Relaxed surfaces of GeSiSe3 (P21/c)

Miller indices refer to the conventional cell with roughly a = 7.4 Å, b = 10.2 Å, c = 7.1 Å, beta = 105.1°. A slab's termination, or an adsorbate's site, needn't be the most stable one. Unless it was free, the lattice is the bulk crystal's, which may come from another functional.

A (100) slab (8 Ge, 24 Se and 8 Si atoms), relaxed in r2SCAN+D4:
40
Lattice="7.0511 0 0 0 10.2158 0 0 0 28.2806" pbc="T T F"
Se 3.843 7.322 6.794
Se 0.317 8.002 6.794
Si 5.685 7.235 8.172
Si 2.159 8.089 8.172
Se 6.167 5.113 8.861
Se 2.641 10.211 8.861
Ge 0.118 1.051 9.915
Ge 3.644 4.057 9.915
Se 2.109 6.947 10.127
Se 5.635 8.377 10.127
Se 4.665 1.833 10.914
Se 1.14 3.275 10.914
Ge 6.647 6.156 11.115
Ge 3.121 9.167 11.115
Se 0.596 0.014 12.15
Se 4.122 5.093 12.15
Si 1.103 2.119 12.853
Si 4.629 2.989 12.853
Se 1.808 7.251 14.061
Se 5.333 8.072 14.061
Se 2.966 2.143 14.22
Se 6.491 2.964 14.22
Si 3.67 7.227 15.428
Si 0.145 8.097 15.428
Se 4.178 5.122 16.13
Se 0.652 10.201 16.13
Ge 5.178 1.049 17.166
Ge 1.652 4.059 17.166
Se 0.108 6.94 17.367
Se 3.634 8.383 17.367
Se 2.664 1.839 18.154
Se 6.19 3.269 18.154
Ge 4.656 6.159 18.366
Ge 1.13 9.164 18.366
Se 5.658 0.005 19.419
Se 2.132 5.103 19.419
Si 6.14 2.127 20.108
Si 2.614 2.981 20.108
Se 0.931 2.214 21.487
Se 4.456 2.894 21.487
